Relaxed surfaces of NaTi2AgAu2O6 (C2/m)

Miller indices refer to the conventional cell with roughly a = 5.4 Å, b = 9.2 Å, c = 6.6 Å, beta = 108.3°. A slab's termination, or an adsorbate's site, needn't be the most stable one. Unless it was free, the lattice is the bulk crystal's, which may come from another functional.

A (100) slab (4 Ag, 8 Au, 4 Na, 24 O and 8 Ti atoms), relaxed in r2SCAN:
48
Lattice="6.526 0 0 0 9.2444 0 0 0 23.8874" pbc="T T F"
O 2.153 2.769 7.479
O 2.153 6.475 7.479
Na 0.862 4.622 7.779
O 2.3 0 8.046
O 6.447 0 8.03
Au 4.085 2.873 8.134
Au 4.085 6.372 8.134
Ag 4.379 0 8.16
Ti 1.176 1.499 8.307
Ti 1.176 7.745 8.307
O 6.067 2.781 8.725
O 6.067 6.463 8.725
O 1.335 1.702 10.141
O 1.335 7.543 10.141
O 1.074 4.622 10.27
Na 6.397 0 10.616
Ti 6.409 3.137 10.597
Ag 3.169 4.622 10.596
Ti 6.409 6.107 10.597
Au 3.285 1.606 10.752
Au 3.285 7.639 10.752
O 5.27 4.622 10.968
O 5.202 1.743 11.373
O 5.202 7.501 11.373
O 0.483 2.879 12.514
O 0.483 6.365 12.514
O 0.415 0 12.919
Au 2.4 3.017 13.135
Au 2.4 6.228 13.135
Ag 2.517 0 13.291
Ti 5.802 1.485 13.291
Na 5.814 4.622 13.271
Ti 5.802 7.76 13.291
O 4.611 0 13.617
O 4.35 2.92 13.746
O 4.35 6.324 13.746
O 6.144 1.841 15.162
O 6.144 7.403 15.162
Ti 4.51 3.123 15.581
Ti 4.51 6.121 15.581
Ag 1.307 4.622 15.727
Au 1.6 1.749 15.753
O 3.385 4.622 15.841
Au 1.6 7.495 15.753
O 5.764 4.622 15.858
Na 4.823 0 16.109
O 3.532 1.853 16.409
O 3.532 7.391 16.409

A (13-1) slab (4 Ag, 8 Au, 4 Na, 24 O and 8 Ti atoms), relaxed in r2SCAN with the first 24 atoms held:
48
Lattice="7.0585 0 0 3.1891 8.4884 0 0 0 24.0018" pbc="T T F"
O 5.343 2.331 10.013
O 3.899 5.607 9.995
O 9.822 8.238 10.395
Au 3.529 1.62 10.62
Ti 7.059 1.701 10.744
Ag 2.239 4.507 10.709
Na 5.769 4.507 10.709
Ti 4.479 7.314 10.674
Au 8.008 7.394 10.797
O 1.715 0.777 11.022
O 7.638 3.408 11.423
O 6.194 6.684 11.404
O 6.479 1.626 12.579
O 4.053 6.838 12.597
O 5.343 4.257 12.98
Au 9.298 6.128 13.204
Na 1.29 0.526 13.293
Ag 4.819 0.526 13.293
Ti 7.059 3.333 13.258
Ti 5.769 6.208 13.328
Au 3.529 3.413 13.382
O 7.484 5.284 13.606
O 1.715 2.703 13.989
O 6.349 7.915 14.007
O 5.252 1.285 7.304
O 2.865 6.246 7.411
Au 8.027 5.574 7.792
Na 10.235 8.483 7.842
O 3.971 3.714 7.931
O 6.165 4.756 8.011
Ti 5.609 2.744 8.169
Ti 4.347 5.641 8.208
Ag 6.908 8.442 8.166
Au 2.174 2.896 8.307
O 7.434 2.162 8.812
O 5.084 7.37 8.806
O 6.683 2.872 15.19
O 5.163 6.152 15.196
Au 4.885 2.138 15.695
Ti 1.449 2.29 15.833
Ag 3.339 5.08 15.836
Ti 5.9 7.881 15.794
O 0.894 0.278 15.991
O 3.087 1.32 16.071
Na 7.071 5.039 16.16
Au 9.279 7.948 16.21
O 7.382 7.276 16.591
O 1.806 3.749 16.698

A (110) slab (6 Ag, 12 Au, 6 Na, 36 O and 12 Ti atoms), relaxed in r2SCAN:
72
Lattice="6.526 0 0 1.6816 10.5742 0 0 0 28.2842" pbc="T T F"
Na 2.608 10.142 7.361
O 2.236 7.639 7.715
O 1.349 1.776 7.837
Au 4.122 7.083 8.274
Au 3.294 1.544 8.353
O 5.261 1.317 8.841
O 6.064 6.665 8.836
Ti 6.813 2.574 9.083
Ti 7.616 7.899 9.09
O 1.191 4.223 9.383
O 2.056 9.582 9.499
O 5.355 3.919 9.742
Ag 3.263 4.12 9.681
O 6.235 9.207 9.806
Ag 4.127 9.375 9.973
Ti 6.414 5.34 10.227
Ti 5.585 0.081 10.322
O 0.502 1.643 10.639
O 1.39 6.868 10.56
Au 2.438 1.411 11.232
Au 3.317 6.635 11.155
O 5.222 6.187 11.62
O 4.349 0.923 11.664
Na 5.539 2.854 11.873
Na 6.475 8.098 11.89
O 7.001 4.636 12.087
O 7.844 9.95 12.152
Au 2.39 4.229 12.68
Au 3.234 9.531 12.728
Ti 4.945 0.239 13.444
O 4.309 4.037 13.376
Ti 5.812 5.496 13.409
O 5.166 9.31 13.357
O 5.996 1.724 13.884
O 6.867 6.986 13.853
Ag 2.439 6.813 14.121
Ag 1.565 1.572 14.164
O 3.663 1.398 14.432
O 4.533 6.66 14.4
Ti 5.585 8.145 14.84
Ti 4.717 2.888 14.875
O 6.221 4.347 14.908
O 7.046 9.648 14.927
Au 1.614 4.155 15.605
Au 2.451 9.427 15.556
O 4.367 9.009 16.132
O 3.528 3.749 16.198
Na 4.055 0.286 16.394
Na 4.99 5.53 16.411
O 6.18 7.461 16.62
O 5.308 2.197 16.664
Au 0.686 1.75 17.129
Au 1.566 6.973 17.052
O 3.501 6.742 17.645
O 2.614 1.516 17.724
Ti 4.945 8.303 17.962
Ti 4.116 3.044 18.057
Ag 1.558 9.583 18.311
O 5.175 4.465 18.542
O 5.976 9.751 18.478
Ag 0.74 4.265 18.603
O 3.629 9.376 18.785
O 2.812 4.161 18.901
Ti 2.913 0.485 19.195
Ti 3.717 5.81 19.202
O 4.465 1.719 19.449
O 5.269 7.067 19.443
Au 7.236 6.84 19.931
Au 6.408 1.302 20.01
O 2.655 6.609 20.447
O 1.767 0.746 20.569
Na 3.078 8.816 20.924

A (11-1) slab (6 Ag, 12 Au, 6 Na, 36 O and 12 Ti atoms), relaxed in r2SCAN:
72
Lattice="7.0585 0 0 -2.5796 10.3917 0 0 0 27.4871" pbc="T T F"
Na 3.532 10.332 7.557
O 5.492 2.483 7.829
O 4.061 8.108 7.936
Ag 2.651 4.891 7.958
O 0.511 4.475 8.517
O -0.756 9.671 8.523
Au 3.617 2.365 8.574
Au 2.237 7.677 8.655
Ti -0.196 2.764 8.977
Ti -1.514 7.995 8.992
O 1.714 2.07 9.284
O 0.381 7.241 9.331
O 6.676 0.826 9.59
O 5.322 6.078 9.603
Ti 1.434 0.258 10.016
Ti 0.031 5.47 10.047
Au 4.852 0.359 10.363
Au 3.543 5.594 10.422
O -0.61 3.61 10.528
O -1.852 8.829 10.561
O 3.01 0.072 11.139
O 1.679 5.269 11.142
Na 1.378 3.028 11.564
Na 0.091 8.222 11.578
Ag 4.857 3.002 11.743
Ag 3.569 8.244 11.737
O 0.875 0.83 12.089
O -0.437 6.009 12.079
O 3.166 2.416 12.811
O 1.877 7.61 12.794
Au 6.125 0.501 12.999
Au 4.823 5.69 13.003
Ti 2.458 0.574 13.097
Ti 1.181 5.77 13.086
O 0.866 3.932 13.71
O -0.431 9.132 13.717
O 3.003 5.152 13.777
O 1.721 10.343 13.77
Ti 2.688 3.314 14.401
Ti 1.412 8.509 14.39
Au 6.105 3.393 14.484
Au 4.803 8.583 14.489
O 1.993 1.473 14.693
O 0.704 6.668 14.676
O 4.306 3.075 15.408
O 2.994 8.254 15.398
Ag 0.3 0.84 15.75
Ag -0.988 6.081 15.744
Na 3.778 0.862 15.909
Na 2.491 6.056 15.923
O 2.19 3.814 16.345
O 0.86 9.012 16.348
O 5.721 0.255 16.926
O 4.48 5.474 16.959
Au 0.326 3.489 17.065
Au -0.982 8.725 17.124
Ti 3.839 3.614 17.44
Ti 2.436 8.826 17.472
O 5.606 3.006 17.884
O 4.252 8.258 17.897
O 3.489 1.843 18.156
O 2.155 7.014 18.204
Ti 5.383 1.089 18.495
Ti 4.065 6.32 18.51
Au 1.632 1.407 18.832
Au 0.252 6.718 18.913
O 3.358 4.608 18.97
O 2.046 9.805 18.964
Ag 1.219 4.193 19.529
O -0.192 0.976 19.551
O -1.622 6.601 19.658
Na -2.243 9.143 19.93

A (100) slab (6 Ag, 12 Au, 6 Na, 36 O and 12 Ti atoms), relaxed in r2SCAN with the first 24 atoms held:
72
Lattice="6.526 0 0 0 9.2444 0 0 0 29.0211" pbc="T T F"
O 0.503 2.853 12.544
O 0.503 6.391 12.544
O 0.329 0 12.92
Ag 2.422 0 13.227
Ti 5.685 1.499 13.227
Au 2.422 2.976 13.227
Na 5.685 4.622 13.227
Au 2.422 6.269 13.227
Ti 5.685 7.745 13.227
O 4.515 0 13.534
O 4.341 2.853 13.911
O 4.341 6.391 13.911
O 6.188 1.769 15.111
O 6.188 7.476 15.111
O 6.015 4.622 15.487
Na 4.844 0 15.794
Au 1.581 1.646 15.794
Ti 4.844 3.123 15.794
Ag 1.581 4.622 15.794
Ti 4.844 6.121 15.794
Au 1.581 7.598 15.794
O 3.674 4.622 16.101
O 3.5 1.769 16.477
O 3.5 7.476 16.477
O 2.181 2.765 7.5
O 2.181 6.479 7.5
Na 0.895 4.622 7.79
O 2.303 0 8.042
O 6.451 0 8.025
Ag 4.382 0 8.14
Au 4.119 2.877 8.147
Au 4.119 6.368 8.147
Ti 1.179 1.501 8.305
Ti 1.179 7.743 8.305
O 6.1 2.792 8.743
O 6.1 6.452 8.743
O 1.335 1.68 10.149
O 1.335 7.564 10.149
O 1.137 4.622 10.286
Na 6.374 0 10.608
Ti 6.485 3.143 10.627
Ti 6.485 6.101 10.627
Au 3.274 1.622 10.75
Ag 3.221 4.622 10.656
Au 3.274 7.622 10.75
O 5.323 4.622 10.965
O 5.191 1.782 11.344
O 5.191 7.462 11.344
O 5.338 2.84 17.677
O 5.338 6.404 17.677
O 5.206 0 18.056
Au 0.729 3 18.271
Au 0.729 6.244 18.271
Ag 0.783 0 18.365
Ti 4.045 1.479 18.394
Na 4.156 4.622 18.413
Ti 4.045 7.765 18.394
O 2.866 0 18.735
O 2.669 2.942 18.872
O 2.669 6.302 18.872
O 4.43 1.83 20.278
O 4.43 7.415 20.278
Ti 2.824 3.121 20.716
Ti 2.824 6.123 20.716
Au 6.41 1.745 20.874
Ag 6.148 4.622 20.881
Au 6.41 7.499 20.874
O 1.7 4.622 20.979
O 4.079 4.622 20.996
Na 3.108 0 21.231
O 1.823 1.857 21.521
O 1.823 7.387 21.521
